Relaxed crystal structures

ZnAl2GeAs4 (I-42m), relaxed in r2SCAN+rVV10:
{"group": "I-42m", "cell": {"a": 5.666, "c": 11.217}, "sites": [["Al", "4d", 0, 0.5, 0.25], ["Zn", "2a", 0, 0, 0], ["Ge", "2b", 0, 0, 0.5], ["As", "8i", 0.2485, 0.2485, 0.3753]]}

Be2GeSiP4 (I-42m), relaxed in r2SCAN+rVV10:
{"group": "I-42m", "cell": {"a": 5.139, "c": 10.267}, "sites": [["Be", "4d", 0, 0.5, 0.25], ["Si", "2a", 0, 0, 0], ["Ge", "2b", 0, 0, 0.5], ["P", "8i", 0.256, 0.256, 0.3641]]}
